Relaxed surfaces of Nb3F7 (Cmce)

Miller indices refer to the conventional cell with roughly a = 11.5 Å, b = 10.4 Å, c = 9.6 Å. A slab's termination, or an adsorbate's site, needn't be the most stable one. Unless it was free, the lattice is the bulk crystal's, which may come from another functional.

A (010) slab (56 F and 24 Nb atoms), relaxed in r2SCAN+rVV10:
80
Lattice="9.8156 0 0 0 11.3662 0 0 0 24.9877" pbc="T T F"
F 0.049 1.461 7.402
F 4.859 4.222 7.402
F 4.859 7.144 7.402
F 0.049 9.905 7.402
F 2.444 0 8.312
F 2.464 5.683 8.312
Nb 8.754 0 8.355
F 2.454 2.842 8.4
Nb 5.97 5.683 8.355
F 2.454 8.525 8.4
F 7.441 1.447 9.006
F 7.282 4.236 9.006
F 7.282 7.13 9.006
F 7.441 9.919 9.006
Nb 1.153 1.371 9.172
Nb 3.755 4.312 9.172
Nb 3.755 7.054 9.172
Nb 1.153 9.995 9.172
F 4.915 2.755 9.902
F 9.808 2.928 9.902
F 9.808 8.438 9.902
F 4.915 8.611 9.902
Nb 8.686 1.388 10.689
Nb 6.037 4.295 10.689
Nb 6.037 7.071 10.689
Nb 8.686 9.978 10.689
F 2.383 1.432 10.841
F 2.525 4.251 10.841
F 2.525 7.116 10.841
F 2.383 9.934 10.841
Nb 1.07 0 11.539
F 7.362 2.842 11.481
Nb 3.838 5.683 11.539
F 7.362 8.525 11.481
F 7.317 0 11.615
F 7.406 5.683 11.615
F 4.834 1.44 12.505
F 9.742 1.44 12.483
F 0.074 4.243 12.505
F 4.982 4.243 12.483
F 0.074 7.123 12.505
F 4.982 7.123 12.483
F 4.834 9.926 12.505
F 9.742 9.926 12.483
F 2.41 0 13.373
Nb 5.978 0 13.449
F 2.498 5.683 13.373
Nb 8.745 5.683 13.449
F 2.454 2.842 13.507
F 2.454 8.525 13.507
F 7.29 1.432 14.147
F 7.433 4.251 14.147
F 7.433 7.116 14.147
F 7.29 9.934 14.147
Nb 3.779 1.388 14.299
Nb 1.129 4.295 14.299
Nb 1.129 7.071 14.299
Nb 3.779 9.978 14.299
F 0.007 2.755 15.086
F 4.9 2.928 15.086
F 4.9 8.438 15.086
F 0.007 8.611 15.086
Nb 6.061 1.371 15.815
Nb 8.663 4.312 15.815
Nb 8.663 7.054 15.815
Nb 6.061 9.995 15.815
F 2.533 1.447 15.982
F 2.375 4.236 15.982
F 2.375 7.13 15.982
F 2.533 9.919 15.982
Nb 3.846 0 16.633
F 7.362 2.842 16.587
Nb 1.062 5.683 16.633
F 7.362 8.525 16.587
F 7.351 0 16.675
F 7.372 5.683 16.675
F 4.957 1.461 17.585
F 9.767 4.222 17.585
F 9.767 7.144 17.585
F 4.957 9.905 17.585
